Relaxed structures from a DFT study of interstitial H in amorphous In-Ga-Zn oxide (In:Ga:Zn = 1:2:1)

They can include metastable forms and reference structures, such as a clean host or a free molecule. Learned potentials proposed many of the starting structures, and made any amorphous part.

A periodic cell (Ga36HIn18O99Zn18, charge -1), relaxed in r2SCAN:
172
Lattice="12.8631 0 0 0 12.8631 0 0 0 12.8631" pbc="T T T"
O 5.034 12.306 0.031
In 3.934 1.232 0.123
Ga 2.348 6.153 0.134
O 12.618 9.778 0.216
O 9.85 5.033 0.404
In 3.05 9.762 0.383
Zn 0.192 1.991 0.53
O 11.886 7.234 0.494
O 7.203 9.938 0.456
O 2.052 7.907 0.621
O 12.097 3.837 0.703
O 6.837 4.977 0.673
O 3.848 5.222 0.73
O 2.179 2.306 0.786
O 8.346 7.37 0.754
Ga 10.211 3.037 0.861
Ga 6.664 3.126 1.185
Ga 0.357 8.381 1.227
O 4.833 2.724 1.262
In 6.249 8.376 1.346
O 8.457 2.59 1.532
O 0.098 12.534 1.468
Ga 3.071 3.748 1.614
O 11.31 1.746 1.676
O 1.615 5.065 1.711
In 10.243 6.887 1.798
Ga 4.943 11.644 1.766
O 9.775 11.897 1.793
O 4.673 9.79 1.932
O 3.405 12.809 1.947
O 1.966 10.355 2.085
Ga 11.293 0.023 2.306
Ga 12.799 4.566 2.274
Ga 1.665 12.112 2.363
O 6.227 12.275 2.835
Zn 7.014 5.61 2.92
O 10.28 8.678 2.931
O 11.639 5.78 3.034
O 6.036 7.261 3.04
O 0.331 8.383 3.029
O 6.637 3.696 3.241
In 8.19 11.668 3.22
O 8.848 6.26 3.289
Zn 3.076 1.348 3.401
O 3.271 3.326 3.447
Zn 8.335 2.411 3.485
O 0.134 3.308 3.638
Zn 2.014 9.211 3.715
O 1.475 0.368 3.771
Zn 8.633 8.256 3.836
O 7.237 9.681 3.832
Ga 11.745 9.238 3.859
O 9.964 3.385 3.953
O 11.161 0.574 4.071
O 8.159 0.697 4.232
In 5.189 8.952 4.195
O 11.976 11.02 4.169
Ga 11.505 2.393 4.263
O 3.348 8.014 4.423
Ga 9.757 5.139 4.497
In 5.102 3.368 4.621
Zn 1.768 3.94 4.57
Zn 5.383 12.353 4.603
Zn 12.617 6.47 4.672
O 4.446 1.216 4.827
O 4.24 10.794 4.794
O 9.295 11.01 4.924
O 1.503 5.76 5.102
Zn 0.699 12.139 5.075
O 1.597 10.317 5.276
Ga 10.784 12.01 5.345
O 12.151 8.239 5.41
O 8.184 5.135 5.544
O 4.445 5.281 5.512
Ga 3.078 6.591 5.53
O 11.089 5.553 5.685
O 8.877 8.199 5.834
In 7.736 10.021 5.972
O 6.691 11.94 5.991
Ga 8.005 0.549 6.079
O 11.787 2.382 6.128
O 2.114 2.704 6.102
O 6.056 8.354 6.184
Ga 3.07 10.961 6.299
Ga 3.435 1.398 6.439
O 7.312 2.319 6.371
Zn 0.221 9.716 6.529
O 2.333 12.716 6.528
O 9.779 0.278 6.641
In 7.448 6.78 6.555
O 12.291 12.392 6.571
O 4.749 2.979 6.732
Zn 10.641 8.12 6.671
Ga 0.538 2.778 6.972
Zn 8.179 3.903 7.008
Ga 4.668 4.78 7.311
O 3.398 7.098 7.327
O 11.336 9.859 7.306
Ga 11.376 1.018 7.389
Ga 11.18 5.027 7.44
O 4.456 10.656 7.57
Ga 6.073 1.892 7.739
O 6.433 5.207 7.726
O 4.576 0.67 7.831
O 12.854 4.315 7.788
O 1.578 10.545 7.812
In 4.757 8.638 7.894
Ga 6.029 11.729 7.947
O 7.242 0.366 8.021
O 7.273 10.246 8.013
O 9.734 4.082 8.106
O 11.085 6.802 8.128
Ga 1.018 12.425 8.051
O 0.402 1.38 8.19
O 8.32 6.936 8.449
O 3.584 4.872 8.794
Zn 8.913 0.37 8.988
Ga 11.319 10.49 9.011
O 10.677 1.374 9.092
Ga 2.941 6.63 9.247
O 5.788 2.787 9.282
Zn 12.571 7.368 9.265
O 9.678 11.512 9.299
Ga 8.496 10.113 9.382
O 12.565 11.838 9.412
O 1.168 6.219 9.467
O 5.503 7.514 9.502
O 2.304 12.643 9.509
Ga 4.078 0.237 9.628
Ga 9.744 7.196 9.558
O 3.163 8.577 9.564
O 10 9.042 9.619
In 6.913 6.005 9.7
In 0.846 4.037 9.765
O 5.503 11.976 9.843
In 1.803 10.189 9.857
O 12.694 9.209 9.961
In 9.928 3.204 10.051
Zn 4.091 3.499 10.061
O 8.229 1.839 10.174
Zn 1.607 1.554 10.361
Zn 11.612 0.425 10.499
O 11.7 4.156 10.479
Ga 6.862 3.139 10.723
O 7.389 9.667 10.732
O 8.184 4.517 10.807
O 11.171 6.914 10.772
O 3.711 1.655 10.873
O 5.551 4.623 10.989
H 1.133 6.07 11.014
Ga 4.559 8.044 11.034
O 8.397 7.062 11.096
O 3.424 6.553 11.27
O 0.323 0.951 11.681
In 11.455 8.782 11.698
In 6.227 11.11 11.697
O 4.546 9.679 11.826
O 1.999 10.911 11.799
O 0.985 5.572 11.875
O 11.065 12.048 11.917
Ga 8.374 1.279 12.011
O 9.965 2.23 12.062
In 11.729 5.382 12.151
Ga 8.18 8.703 12.175
O 8.145 12.348 12.164
O 6.775 2.211 12.338
O 5.749 7.316 12.432
In 0.193 11.732 12.391
Ga 5.27 5.547 12.542
Ga 8.307 5.73 12.501
O 9.755 9.623 12.46
Ga 9.61 11.421 12.832

A periodic cell (Ga36HIn18O99Zn18, charge -1), relaxed in HSE06:
172
Lattice="12.8631 0 0 0 12.8631 0 0 0 12.8631" pbc="T T T"
O 5.047 12.313 0.025
In 3.955 1.237 0.123
Ga 2.343 6.15 0.123
O 12.618 9.763 0.208
O 9.848 5.036 0.396
In 3.034 9.753 0.372
O 7.178 9.919 0.442
Zn 0.19 2 0.509
O 11.871 7.232 0.501
O 2.046 7.901 0.618
O 12.088 3.843 0.702
O 6.835 4.983 0.662
O 3.834 5.202 0.702
O 2.194 2.299 0.77
Ga 10.199 3.038 0.847
O 8.354 7.367 0.752
Ga 6.673 3.136 1.173
Ga 0.351 8.37 1.224
O 4.849 2.723 1.255
In 6.212 8.38 1.33
O 8.454 2.626 1.55
O 0.093 12.515 1.471
O 11.305 1.742 1.637
Ga 3.062 3.741 1.603
O 1.611 5.052 1.7
In 10.238 6.883 1.808
Ga 4.948 11.641 1.753
O 9.765 11.905 1.794
O 4.662 9.798 1.904
O 3.411 12.807 1.929
O 1.98 10.361 2.073
Ga 11.286 0.037 2.288
Ga 12.794 4.565 2.27
Ga 1.67 12.111 2.351
O 6.23 12.253 2.832
Zn 7.015 5.626 2.924
O 10.29 8.667 2.938
O 11.648 5.784 3.027
O 6.039 7.285 3.027
O 0.341 8.403 3.02
In 8.191 11.692 3.231
O 6.616 3.716 3.26
O 8.854 6.26 3.3
Zn 3.086 1.332 3.395
O 3.265 3.317 3.433
Zn 8.324 2.434 3.497
O 0.121 3.309 3.636
Zn 2.031 9.216 3.711
O 1.492 0.344 3.769
Zn 8.645 8.269 3.849
Ga 11.755 9.236 3.858
O 7.239 9.689 3.862
O 9.96 3.389 3.985
O 11.161 0.583 4.052
O 8.142 0.711 4.235
In 5.207 8.944 4.218
O 11.977 11.01 4.187
Ga 11.499 2.399 4.28
O 3.367 8.011 4.421
Ga 9.75 5.144 4.516
In 5.073 3.378 4.607
Zn 1.763 3.931 4.567
Zn 5.394 12.349 4.603
Zn 12.617 6.463 4.677
O 4.445 1.217 4.824
O 4.259 10.782 4.802
O 9.289 11.037 4.922
O 1.51 5.756 5.089
Zn 0.708 12.129 5.083
O 1.617 10.311 5.289
Ga 10.789 12.024 5.33
O 12.155 8.236 5.403
O 4.428 5.274 5.518
Ga 3.075 6.591 5.527
O 8.191 5.165 5.569
O 11.089 5.553 5.693
O 8.878 8.217 5.85
In 7.747 10.036 5.973
O 6.701 11.947 5.997
Ga 8.01 0.552 6.081
O 11.801 2.367 6.131
O 2.118 2.701 6.111
O 6.054 8.343 6.201
Ga 3.087 10.964 6.3
Ga 3.443 1.397 6.436
O 7.343 2.31 6.415
Zn 0.232 9.72 6.529
O 2.347 12.711 6.536
O 9.78 0.284 6.64
In 7.458 6.801 6.576
O 12.28 12.381 6.561
O 4.774 2.978 6.71
Zn 10.654 8.113 6.674
Ga 0.543 2.765 6.98
Zn 8.174 3.922 7.022
Ga 4.682 4.767 7.306
O 3.367 7.115 7.321
O 11.364 9.83 7.328
Ga 11.388 1.005 7.39
Ga 11.18 5.024 7.446
O 4.473 10.639 7.563
Ga 6.081 1.883 7.747
O 6.429 5.229 7.73
O 4.569 0.692 7.84
O 12.846 4.297 7.792
O 1.592 10.552 7.831
In 4.736 8.623 7.889
O 7.23 0.351 8.037
O 7.303 10.256 8.005
Ga 6.041 11.712 7.957
O 9.744 4.075 8.109
O 11.075 6.791 8.141
Ga 1.042 12.422 8.07
O 0.395 1.36 8.175
O 8.318 6.925 8.463
O 3.593 4.878 8.779
Zn 8.927 0.37 8.961
Ga 11.325 10.482 9.015
O 10.687 1.369 9.092
Ga 2.921 6.62 9.234
O 5.802 2.806 9.274
Zn 12.552 7.355 9.286
O 9.695 11.51 9.297
Ga 8.507 10.122 9.387
O 12.577 11.821 9.411
O 1.155 6.205 9.467
O 5.499 7.531 9.501
O 2.31 12.672 9.517
Ga 4.082 0.243 9.629
Ga 9.734 7.201 9.568
O 3.144 8.564 9.559
O 9.996 9.04 9.622
In 6.9 6.02 9.701
In 0.823 4.033 9.766
O 5.49 11.966 9.84
In 1.776 10.155 9.86
In 9.934 3.201 10.044
O 12.679 9.197 9.981
Zn 4.106 3.511 10.057
O 8.235 1.848 10.155
Zn 1.628 1.558 10.39
Zn 11.628 0.404 10.49
O 11.689 4.16 10.489
Ga 6.877 3.156 10.712
O 7.401 9.688 10.735
O 8.186 4.532 10.793
O 11.149 6.918 10.79
O 3.736 1.656 10.882
O 5.561 4.641 10.982
H 1.125 6.062 11.013
Ga 4.537 8.036 11.025
O 8.374 7.07 11.1
O 3.404 6.551 11.256
O 0.328 0.933 11.686
In 11.441 8.777 11.712
In 6.207 11.095 11.689
O 4.525 9.67 11.82
O 1.971 10.883 11.787
O 0.968 5.587 11.878
O 11.071 12.043 11.925
Ga 8.367 1.274 11.978
O 9.941 2.239 12.054
In 11.72 5.384 12.156
Ga 8.176 8.707 12.179
O 8.145 12.351 12.162
O 6.794 2.231 12.326
O 5.714 7.314 12.44
In 0.188 11.721 12.401
Ga 5.27 5.543 12.543
Ga 8.309 5.739 12.498
O 9.748 9.632 12.457
Ga 9.609 11.429 12.83

A periodic cell (Ga36In18O99Zn18), relaxed in r2SCAN:
171
Lattice="12.8631 0 0 0 12.8631 0 0 0 12.8631" pbc="T T T"
Ga 9.628 11.418 0.003
O 5.048 12.363 0.011
In 3.921 1.272 0.136
O 12.584 9.741 0.341
O 9.894 5.056 0.371
In 3.065 9.714 0.389
O 3.733 5.169 0.505
O 11.953 7.162 0.518
O 2.034 7.848 0.489
O 7.21 9.944 0.458
Zn 0.209 1.998 0.577
O 12.088 3.83 0.742
O 6.873 4.977 0.67
O 2.175 2.306 0.806
O 8.351 7.382 0.751
Ga 10.245 3.048 0.853
O 4.846 2.783 1.22
Ga 6.687 3.132 1.211
Ga 0.409 8.312 1.264
In 6.293 8.372 1.375
O 0.106 12.5 1.529
O 8.502 2.633 1.55
Ga 2.993 3.817 1.6
O 11.316 1.731 1.673
Ga 4.949 11.656 1.739
O 1.571 5.082 1.758
In 10.252 6.875 1.782
O 9.803 11.888 1.827
O 4.692 9.795 1.91
O 3.417 12.81 1.945
O 1.986 10.321 2.096
Ga 11.305 0.04 2.343
Ga 12.786 4.558 2.323
Ga 1.698 12.085 2.391
O 6.229 12.274 2.826
O 10.325 8.662 2.934
Zn 7.017 5.611 3.032
O 5.994 7.24 3.048
O 11.569 5.737 3.087
O 0.37 8.333 3.073
In 8.185 11.654 3.214
O 6.647 3.69 3.256
O 8.857 6.269 3.291
Zn 3.085 1.379 3.391
O 3.279 3.34 3.422
Zn 8.361 2.418 3.495
O 0.121 3.299 3.69
Zn 2.03 9.233 3.749
O 1.518 0.358 3.785
O 7.257 9.656 3.805
Zn 8.689 8.258 3.868
Ga 11.777 9.221 3.88
O 11.222 0.567 4.13
O 9.966 3.338 4.129
O 8.181 0.688 4.217
In 5.204 8.969 4.188
O 12.007 10.992 4.289
Ga 11.541 2.388 4.379
Ga 9.838 5.163 4.463
O 3.358 8.068 4.524
Zn 1.776 3.934 4.578
Zn 5.366 12.373 4.585
In 5.103 3.371 4.654
Zn 12.64 6.489 4.701
O 4.246 10.805 4.777
O 4.457 1.25 4.851
O 9.295 10.979 4.913
O 1.513 5.762 5.125
Zn 0.72 12.188 5.118
O 1.613 10.358 5.28
Ga 10.78 11.972 5.358
O 8.225 5.14 5.533
O 4.418 5.242 5.458
Ga 3.103 6.566 5.487
O 12.153 8.251 5.454
O 11.143 5.542 5.694
O 8.873 8.184 5.869
In 7.732 10.006 5.967
O 6.687 11.935 5.971
Ga 7.962 0.546 6.053
O 2.086 2.684 6.083
O 6.092 8.357 6.168
O 7.266 2.347 6.304
O 11.872 2.385 6.265
Ga 3.091 10.97 6.304
Ga 3.436 1.43 6.462
Zn 0.238 9.726 6.531
O 9.754 0.241 6.602
In 7.437 6.728 6.584
O 2.359 12.727 6.554
Zn 10.626 8.196 6.712
O 12.38 12.545 6.674
O 4.685 3.042 6.815
Zn 8.386 3.781 6.845
Ga 0.629 2.744 7.14
Ga 4.476 4.904 7.348
O 11.345 9.958 7.316
Ga 11.245 1.024 7.365
Ga 11.214 5.07 7.443
O 3.654 6.862 7.37
O 4.494 10.677 7.548
Ga 6.06 1.971 7.725
O 4.612 0.681 7.825
O 0.049 4.348 7.802
O 6.239 5.303 7.772
O 1.548 10.543 7.81
In 4.885 8.669 7.897
Ga 6.049 11.774 7.92
O 7.271 0.427 7.97
O 7.279 10.27 8.01
Ga 1.048 12.448 8.05
O 9.816 4.021 8.057
O 11.08 6.831 8.131
O 8.372 6.785 8.448
O 0.927 1.535 8.508
O 3.211 4.734 8.899
Zn 8.885 0.373 9.034
O 1.142 6.655 9.025
Ga 11.351 10.595 9.036
O 10.734 1.392 9.085
Ga 2.929 6.789 9.209
Zn 12.482 7.678 9.2
O 9.685 11.541 9.332
O 5.803 2.724 9.353
O 3.278 8.697 9.43
Ga 8.51 10.122 9.374
O 12.574 11.991 9.389
O 5.629 7.611 9.537
O 2.453 12.398 9.532
Ga 4.151 0.252 9.62
Ga 9.744 7.191 9.584
O 9.988 9.033 9.555
In 0.798 4.732 9.685
In 6.91 5.989 9.697
O 5.602 12.037 9.84
In 1.913 10.25 9.859
In 9.967 3.225 10.044
O 12.653 9.411 10.044
Zn 4.159 3.524 10.058
O 8.277 1.845 10.184
Zn 1.609 1.167 10.381
O 11.76 4.159 10.434
Zn 11.6 0.46 10.564
Ga 6.911 3.147 10.744
O 7.412 9.7 10.74
O 3.574 1.688 10.806
O 8.228 4.515 10.802
O 11.223 6.937 10.776
O 5.579 4.662 10.982
Ga 4.645 8.101 11.023
O 3.387 6.687 11.087
O 8.401 7.074 11.099
O 0.325 0.939 11.738
O 1.077 5.221 11.689
In 6.255 11.144 11.705
In 11.486 8.772 11.762
O 4.544 9.735 11.797
O 1.966 10.869 11.858
O 11.08 12.033 11.935
Ga 8.42 1.288 12.029
O 10.02 2.233 12.049
In 11.846 5.361 12.153
Ga 8.192 8.72 12.17
O 8.176 12.363 12.197
O 6.828 2.225 12.354
Ga 8.344 5.738 12.493
O 5.671 7.313 12.484
O 9.769 9.626 12.459
In 0.175 11.673 12.473
Ga 5.322 5.515 12.602
Ga 2.331 6.155 12.638
